Relaxed structures from a DFT study of N2H4 adsorbed on bare anatase TiO2(101)

They can include metastable forms and reference structures, such as a clean host or a free molecule. Learned potentials proposed many of the starting structures, and made any amorphous part.

A slab (H4N2O96Ti48), relaxed in r2SCAN+rVV10 with the first 36 atoms held:
150
Lattice="11.3252 0 0 0 10.2475 0 0 0 30" pbc="T T F"
O 3.773 1.525 5
O 7.548 1.525 5
O 11.323 1.525 5
O 1.885 6.649 5
O 5.661 6.649 5
O 9.436 6.649 5
O 1.886 3.627 5.66
O 5.661 3.627 5.66
O 9.436 3.627 5.66
O 3.773 8.751 5.66
O 7.548 8.751 5.66
O 11.323 8.751 5.66
Ti 3.774 3.12 5.878
Ti 7.549 3.12 5.878
Ti 11.324 3.12 5.878
Ti 1.886 8.243 5.878
Ti 5.661 8.243 5.878
Ti 9.436 8.243 5.878
Ti 3.773 0.345 6.408
Ti 7.548 0.345 6.408
Ti 11.323 0.345 6.408
O 3.773 5.083 6.402
O 7.548 5.083 6.402
O 11.323 5.083 6.402
Ti 1.885 5.469 6.408
Ti 5.66 5.469 6.408
Ti 9.435 5.469 6.408
O 1.886 10.207 6.402
O 5.661 10.207 6.402
O 9.436 10.207 6.402
O 3.773 2.171 7.378
O 7.549 2.171 7.378
O 11.324 2.171 7.378
O 1.886 7.295 7.378
O 5.661 7.295 7.378
O 9.436 7.295 7.378
O 7.548 10.165 8.449
O 1.886 5.035 8.458
O 5.66 5.039 8.451
O 9.437 5.039 8.451
O 3.774 10.166 8.451
O 11.323 10.166 8.451
Ti 0 1.672 9.32
Ti 3.772 1.672 9.32
Ti 7.549 1.672 9.32
Ti 1.886 6.778 9.319
Ti 5.66 6.793 9.322
Ti 9.437 6.793 9.322
O 1.886 2.07 9.373
O 5.661 2.071 9.371
O 9.436 2.071 9.371
O -0.001 7.191 9.371
O 3.773 7.191 9.371
O 7.549 7.192 9.369
O 7.548 3.565 9.947
O 1.886 8.688 9.938
O 5.66 8.688 9.938
O 9.437 8.688 9.938
O 3.773 3.564 9.95
O 11.324 3.564 9.95
Ti 1.886 3.945 10.02
Ti 5.66 3.952 9.992
Ti 9.437 3.952 9.992
Ti 0.003 9.071 9.986
Ti 3.769 9.071 9.985
Ti 7.548 9.073 9.984
O 0.003 0.611 10.845
O 3.769 0.611 10.845
O 7.549 0.608 10.841
O 1.886 5.729 10.848
O 5.663 5.732 10.844
O 9.434 5.732 10.844
O 1.886 3.52 11.988
O 5.657 3.527 11.963
O 9.441 3.527 11.963
O 3.773 8.655 11.952
O 7.549 8.651 11.952
O 11.324 8.655 11.952
Ti 0.003 0.196 12.802
Ti 3.77 0.196 12.802
Ti 7.549 0.19 12.805
Ti 1.886 5.284 12.817
Ti 5.661 5.311 12.815
Ti 9.436 5.311 12.815
O 1.886 0.576 12.878
O 5.66 0.577 12.859
O 9.438 0.577 12.859
O 3.773 5.694 12.858
O 7.549 5.693 12.86
O 11.324 5.694 12.858
O 7.549 2.069 13.429
O 1.886 7.194 13.425
O 5.661 7.191 13.428
O 9.436 7.191 13.429
O 3.773 2.064 13.459
O 11.324 2.064 13.459
Ti 5.661 2.469 13.485
Ti 9.436 2.469 13.485
Ti 0.006 7.585 13.465
Ti 3.766 7.585 13.465
Ti 7.549 7.592 13.472
Ti 1.886 2.458 13.572
O 0 9.343 14.342
O 3.772 9.343 14.343
O 7.549 9.345 14.341
O 1.886 4.24 14.368
O 5.66 4.226 14.357
O 9.437 4.226 14.357
O 5.68 1.979 15.431
O 9.417 1.979 15.431
O 0 7.096 15.416
O 3.772 7.096 15.416
O 7.549 7.093 15.425
O 1.886 1.995 15.494
Ti 3.781 8.941 16.347
Ti 11.316 8.941 16.347
Ti 1.886 3.778 16.416
Ti 5.657 3.808 16.398
Ti 9.441 3.808 16.398
O 3.776 4.201 16.404
O 7.549 4.192 16.404
O 11.321 4.201 16.404
Ti 7.549 8.917 16.38
O 1.886 9.337 16.389
O 5.667 9.316 16.361
O 9.43 9.315 16.361
Ti 5.675 1.026 16.924
Ti 9.422 1.026 16.923
Ti 7.549 6.147 16.926
Ti 0.006 6.156 16.919
Ti 3.765 6.157 16.918
Ti 1.887 0.987 17.08
O 3.801 0.513 17.154
O 7.549 0.509 17.17
O 11.296 0.513 17.152
O 1.886 5.67 17.159
O 5.66 5.651 17.154
O 9.437 5.651 17.154
O 5.653 2.622 17.808
O 9.444 2.621 17.807
O 3.778 7.77 17.788
O 7.549 7.752 17.798
O 11.321 7.771 17.788
O 1.886 2.681 17.854
N 1.884 0.419 19.229
H 1.099 8.839 19.256
H 2.698 8.851 19.258
H 1.074 0.868 19.65
H 2.683 0.882 19.657
N 1.894 9.29 19.708

A slab (H4N2O96Ti48), relaxed in r2SCAN+rVV10 with the first 36 atoms held:
150
Lattice="11.3252 0 0 0 10.2475 0 0 0 30" pbc="T T F"
O 3.773 1.525 5
O 7.548 1.525 5
O 11.323 1.525 5
O 1.885 6.649 5
O 5.661 6.649 5
O 9.436 6.649 5
O 1.886 3.627 5.66
O 5.661 3.627 5.66
O 9.436 3.627 5.66
O 3.773 8.751 5.66
O 7.548 8.751 5.66
O 11.323 8.751 5.66
Ti 3.774 3.12 5.878
Ti 7.549 3.12 5.878
Ti 11.324 3.12 5.878
Ti 1.886 8.243 5.878
Ti 5.661 8.243 5.878
Ti 9.436 8.243 5.878
Ti 3.773 0.345 6.408
Ti 7.548 0.345 6.408
Ti 11.323 0.345 6.408
O 3.773 5.083 6.402
O 7.548 5.083 6.402
O 11.323 5.083 6.402
Ti 1.885 5.469 6.408
Ti 5.66 5.469 6.408
Ti 9.435 5.469 6.408
O 1.886 10.207 6.402
O 5.661 10.207 6.402
O 9.436 10.207 6.402
O 3.773 2.171 7.378
O 7.549 2.171 7.378
O 11.324 2.171 7.378
O 1.886 7.295 7.378
O 5.661 7.295 7.378
O 9.436 7.295 7.378
O 3.774 10.167 8.449
O 7.549 10.166 8.448
O 11.323 10.167 8.449
O 1.886 5.035 8.461
O 5.66 5.038 8.452
O 9.437 5.038 8.452
Ti 0 1.673 9.319
Ti 3.772 1.673 9.319
Ti 7.549 1.672 9.32
Ti 1.886 6.776 9.32
Ti 5.661 6.792 9.322
Ti 9.436 6.793 9.322
O 1.886 2.071 9.374
O 5.66 2.071 9.371
O 9.437 2.071 9.371
O -0.001 7.19 9.37
O 3.773 7.189 9.37
O 7.549 7.192 9.369
O 7.549 3.565 9.948
O 1.886 8.689 9.933
O 5.661 8.688 9.937
O 9.437 8.688 9.937
O -0.001 3.564 9.953
O 3.773 3.564 9.953
Ti 1.886 3.947 10.024
Ti 5.661 3.952 9.993
Ti 9.437 3.953 9.993
Ti 0.003 9.07 9.983
Ti 3.769 9.07 9.982
Ti 7.549 9.073 9.984
O 0.004 0.61 10.844
O 3.769 0.61 10.843
O 7.548 0.609 10.841
O 5.663 5.732 10.845
O 9.434 5.733 10.845
O 1.886 5.731 10.851
O 0.002 8.652 11.948
O 3.77 8.652 11.947
O 1.886 3.522 11.993
O 5.659 3.529 11.965
O 9.44 3.529 11.965
O 7.549 8.652 11.952
Ti 0.001 0.197 12.797
Ti 3.772 0.197 12.796
Ti 7.549 0.191 12.804
Ti 1.886 5.283 12.824
Ti 5.661 5.311 12.818
Ti 9.436 5.311 12.818
O 1.886 0.574 12.881
O 5.661 0.579 12.856
O 9.437 0.58 12.854
O -0.001 5.693 12.859
O 3.773 5.693 12.858
O 7.549 5.693 12.862
O 7.549 2.07 13.431
O 1.886 7.194 13.431
O 5.662 7.192 13.424
O 9.436 7.191 13.426
O -0.001 2.063 13.459
O 3.774 2.063 13.455
Ti 5.662 2.47 13.488
Ti 9.436 2.47 13.486
Ti 0.005 7.585 13.463
Ti 3.767 7.585 13.462
Ti 7.549 7.594 13.473
Ti 1.887 2.454 13.574
O 3.786 9.341 14.333
O 7.55 9.346 14.341
O 11.311 9.341 14.334
O 1.885 4.239 14.378
O 5.657 4.228 14.36
O 9.439 4.228 14.36
O 5.678 1.984 15.432
O 9.415 1.983 15.43
O 3.782 7.094 15.416
O 7.548 7.094 15.426
O 11.32 7.096 15.418
O 1.894 1.995 15.492
Ti 0.003 8.946 16.337
Ti 3.776 8.948 16.333
O 1.886 9.344 16.33
Ti 1.885 3.775 16.42
Ti 5.654 3.811 16.404
Ti 9.442 3.811 16.403
O -0.001 4.202 16.413
O 3.77 4.2 16.419
O 7.548 4.197 16.41
Ti 7.55 8.919 16.381
O 5.668 9.314 16.364
O 9.432 9.316 16.366
Ti 5.673 1.026 16.922
Ti 9.421 1.025 16.918
Ti 0.009 6.167 16.927
Ti 3.761 6.169 16.927
Ti 7.548 6.151 16.929
O 3.802 0.518 17.141
O 11.3 0.518 17.141
Ti 1.88 0.992 17.084
O 7.549 0.511 17.167
O 1.885 5.665 17.16
O 5.655 5.659 17.159
O 9.441 5.656 17.159
O 5.656 2.622 17.809
O 9.446 2.62 17.808
O 0.029 7.787 17.789
O 3.729 7.79 17.785
O 7.551 7.754 17.801
O 1.872 2.653 17.866
H 2.445 9.366 19.012
N 2.002 0.033 19.115
H 0.308 9.334 19.5
H 2.657 0.581 19.669
H 0.274 0.665 19.854
N 0.836 10.072 19.965

A slab (H4N2O96Ti48), relaxed in r2SCAN+rVV10 with the first 36 atoms held:
150
Lattice="11.3252 0 0 0 10.2475 0 0 0 30" pbc="T T F"
O 3.773 1.525 5
O 7.548 1.525 5
O 11.323 1.525 5
O 1.885 6.649 5
O 5.661 6.649 5
O 9.436 6.649 5
O 1.886 3.627 5.66
O 5.661 3.627 5.66
O 9.436 3.627 5.66
O 3.773 8.751 5.66
O 7.548 8.751 5.66
O 11.323 8.751 5.66
Ti 3.774 3.12 5.878
Ti 7.549 3.12 5.878
Ti 11.324 3.12 5.878
Ti 1.886 8.243 5.878
Ti 5.661 8.243 5.878
Ti 9.436 8.243 5.878
Ti 3.773 0.345 6.408
Ti 7.548 0.345 6.408
Ti 11.323 0.345 6.408
O 3.773 5.083 6.402
O 7.548 5.083 6.402
O 11.323 5.083 6.402
Ti 1.885 5.469 6.408
Ti 5.66 5.469 6.408
Ti 9.435 5.469 6.408
O 1.886 10.207 6.402
O 5.661 10.207 6.402
O 9.436 10.207 6.402
O 3.773 2.171 7.378
O 7.549 2.171 7.378
O 11.324 2.171 7.378
O 1.886 7.295 7.378
O 5.661 7.295 7.378
O 9.436 7.295 7.378
O 3.774 10.167 8.449
O 7.548 10.165 8.448
O 11.323 10.167 8.449
O 1.886 5.035 8.46
O 5.659 5.038 8.452
O 9.437 5.038 8.452
Ti 0 1.673 9.319
Ti 3.772 1.673 9.319
Ti 7.548 1.672 9.32
Ti 1.886 6.777 9.32
Ti 5.661 6.792 9.322
Ti 9.436 6.793 9.322
O 1.886 2.071 9.374
O 5.66 2.071 9.371
O 9.436 2.071 9.371
O -0.001 7.189 9.37
O 3.772 7.189 9.37
O 7.548 7.191 9.368
O 7.548 3.565 9.948
O 1.886 8.688 9.933
O 5.66 8.688 9.937
O 9.436 8.688 9.937
O 3.773 3.564 9.953
O 11.324 3.564 9.952
Ti 1.886 3.946 10.024
Ti 5.66 3.952 9.993
Ti 9.436 3.952 9.993
Ti 0.003 9.07 9.983
Ti 3.769 9.07 9.982
Ti 7.548 9.073 9.983
O 0.003 0.61 10.844
O 3.768 0.61 10.843
O 7.548 0.608 10.841
O 5.662 5.732 10.845
O 9.434 5.732 10.845
O 1.885 5.73 10.851
O 0.002 8.652 11.948
O 3.77 8.652 11.947
O 1.885 3.521 11.993
O 5.658 3.528 11.965
O 9.439 3.528 11.965
O 7.548 8.652 11.952
Ti 0 0.196 12.798
Ti 3.771 0.197 12.796
Ti 7.548 0.191 12.804
Ti 1.885 5.282 12.824
Ti 5.661 5.31 12.818
Ti 9.435 5.311 12.818
O 1.885 0.574 12.881
O 5.66 0.579 12.856
O 9.436 0.58 12.854
O 3.772 5.692 12.858
O 7.548 5.692 12.862
O 11.324 5.692 12.859
O 7.548 2.07 13.431
O 1.885 7.193 13.43
O 5.661 7.191 13.425
O 9.435 7.191 13.426
O 3.773 2.063 13.455
O 11.323 2.062 13.46
Ti 5.661 2.47 13.488
Ti 9.435 2.47 13.486
Ti 0.004 7.585 13.462
Ti 3.767 7.584 13.461
Ti 7.548 7.593 13.473
Ti 1.886 2.454 13.574
O 3.785 9.34 14.332
O 7.549 9.345 14.341
O 11.309 9.34 14.334
O 1.884 4.238 14.378
O 5.656 4.228 14.361
O 9.438 4.227 14.36
O 5.677 1.983 15.432
O 9.413 1.983 15.429
O 3.78 7.094 15.416
O 7.547 7.093 15.426
O 11.32 7.095 15.418
O 1.893 1.994 15.493
Ti 0.002 8.945 16.336
Ti 3.774 8.947 16.333
O 1.885 9.344 16.33
Ti 1.884 3.774 16.419
Ti 5.652 3.81 16.404
Ti 9.441 3.81 16.403
O 3.769 4.199 16.419
O 7.547 4.196 16.41
O 11.323 4.2 16.413
Ti 7.549 8.918 16.382
O 5.666 9.314 16.364
O 9.431 9.315 16.367
Ti 5.671 1.025 16.923
Ti 9.42 1.024 16.917
Ti 7.546 6.15 16.929
Ti 0.008 6.166 16.926
Ti 3.759 6.168 16.927
O 3.8 0.516 17.143
O 11.298 0.518 17.139
Ti 1.879 0.992 17.085
O 7.548 0.511 17.166
O 1.883 5.664 17.159
O 5.654 5.658 17.159
O 9.439 5.656 17.159
O 5.655 2.622 17.808
O 9.444 2.619 17.808
O 0.027 7.786 17.789
O 3.727 7.789 17.785
O 7.55 7.754 17.801
O 1.871 2.652 17.867
H 2.432 9.358 19.009
N 1.994 0.027 19.115
H 0.299 9.331 19.499
H 2.651 0.568 19.673
H 0.264 0.662 19.845
N 0.825 10.07 19.962

A slab (H4N2O96Ti48), relaxed in r2SCAN+rVV10 with the first 36 atoms held:
150
Lattice="11.3252 0 0 0 10.2475 0 0 0 30" pbc="T T F"
O 3.773 1.525 5
O 7.548 1.525 5
O 11.323 1.525 5
O 1.885 6.649 5
O 5.661 6.649 5
O 9.436 6.649 5
O 1.886 3.627 5.66
O 5.661 3.627 5.66
O 9.436 3.627 5.66
O 3.773 8.751 5.66
O 7.548 8.751 5.66
O 11.323 8.751 5.66
Ti 3.774 3.12 5.878
Ti 7.549 3.12 5.878
Ti 11.324 3.12 5.878
Ti 1.886 8.243 5.878
Ti 5.661 8.243 5.878
Ti 9.436 8.243 5.878
Ti 3.773 0.345 6.408
Ti 7.548 0.345 6.408
Ti 11.323 0.345 6.408
O 3.773 5.083 6.402
O 7.548 5.083 6.402
O 11.323 5.083 6.402
Ti 1.885 5.469 6.408
Ti 5.66 5.469 6.408
Ti 9.435 5.469 6.408
O 1.886 10.207 6.402
O 5.661 10.207 6.402
O 9.436 10.207 6.402
O 3.773 2.171 7.378
O 7.549 2.171 7.378
O 11.324 2.171 7.378
O 1.886 7.295 7.378
O 5.661 7.295 7.378
O 9.436 7.295 7.378
O 3.774 10.167 8.45
O 7.549 10.165 8.449
O 11.323 10.166 8.45
O 1.885 5.036 8.458
O 5.66 5.038 8.452
O 9.437 5.039 8.452
Ti 0 1.672 9.32
Ti 3.772 1.672 9.319
Ti 7.548 1.671 9.32
Ti 1.885 6.78 9.32
Ti 5.661 6.792 9.322
Ti 9.436 6.792 9.322
O 1.886 2.07 9.373
O 5.66 2.071 9.371
O 9.436 2.071 9.371
O -0.001 7.19 9.37
O 3.773 7.19 9.371
O 7.549 7.192 9.369
O 7.548 3.564 9.948
O 1.886 8.688 9.935
O 5.661 8.688 9.938
O 9.436 8.688 9.938
O 3.773 3.564 9.95
O 11.324 3.564 9.951
Ti 1.886 3.947 10.016
Ti 5.66 3.951 9.993
Ti 9.436 3.952 9.993
Ti 0.002 9.072 9.985
Ti 3.77 9.07 9.984
Ti 7.549 9.074 9.985
O 0.002 0.609 10.844
O 3.769 0.611 10.845
O 7.548 0.608 10.842
O 1.885 5.73 10.849
O 5.664 5.731 10.844
O 9.435 5.733 10.845
O 3.771 8.653 11.947
O 1.887 3.521 11.987
O 5.656 3.526 11.965
O 9.439 3.529 11.964
O 0 8.652 11.951
O 7.55 8.652 11.954
Ti 0 0.193 12.803
Ti 3.771 0.196 12.799
Ti 7.548 0.189 12.807
Ti 1.885 5.288 12.821
Ti 5.662 5.309 12.815
Ti 9.436 5.31 12.817
O 1.886 0.575 12.878
O 5.66 0.579 12.858
O 9.436 0.576 12.859
O 3.773 5.692 12.855
O 7.549 5.692 12.863
O 11.324 5.693 12.859
O 7.549 2.07 13.427
O 11.322 2.064 13.449
O 1.886 7.192 13.429
O 5.662 7.191 13.423
O 9.436 7.191 13.429
O 3.773 2.062 13.466
Ti 5.662 2.469 13.489
Ti 9.435 2.469 13.486
Ti 0.004 7.587 13.468
Ti 3.769 7.583 13.46
Ti 7.548 7.593 13.476
Ti 1.884 2.458 13.556
O 3.781 9.338 14.333
O 7.546 9.345 14.344
O 11.316 9.341 14.339
O 1.887 4.238 14.371
O 5.658 4.227 14.358
O 9.439 4.225 14.36
O 5.702 1.983 15.434
O 9.42 1.977 15.431
O 3.783 7.092 15.412
O 7.546 7.092 15.428
O 11.321 7.092 15.42
O 1.861 1.995 15.483
Ti 3.779 8.945 16.332
Ti 1.89 3.777 16.415
Ti 5.655 3.809 16.4
Ti 9.441 3.805 16.402
O 0.001 4.192 16.416
O 3.773 4.2 16.404
O 7.548 4.194 16.409
Ti 7.549 8.916 16.388
Ti 11.32 8.933 16.357
O 1.879 9.334 16.35
O 5.669 9.307 16.378
O 9.431 9.311 16.367
Ti 5.671 1.027 16.928
Ti 9.423 1.021 16.922
Ti 7.548 6.147 16.928
Ti 0.008 6.156 16.925
Ti 3.765 6.167 16.923
Ti 1.883 0.986 17.043
O 3.795 0.535 17.058
O 7.551 0.508 17.172
O 11.297 0.511 17.157
O 9.44 5.649 17.158
O 1.887 5.657 17.162
O 5.656 5.655 17.161
O 5.643 2.625 17.81
O 9.439 2.619 17.808
O 7.555 7.748 17.805
O 0.022 7.769 17.794
O 3.732 7.783 17.781
O 1.912 2.649 17.857
N 2.008 0.127 19.134
H 2.285 9.397 19.054
H 1.076 0.156 19.541
H 2.949 1.784 19.665
N 2.992 0.804 19.933
H 2.742 0.735 20.913
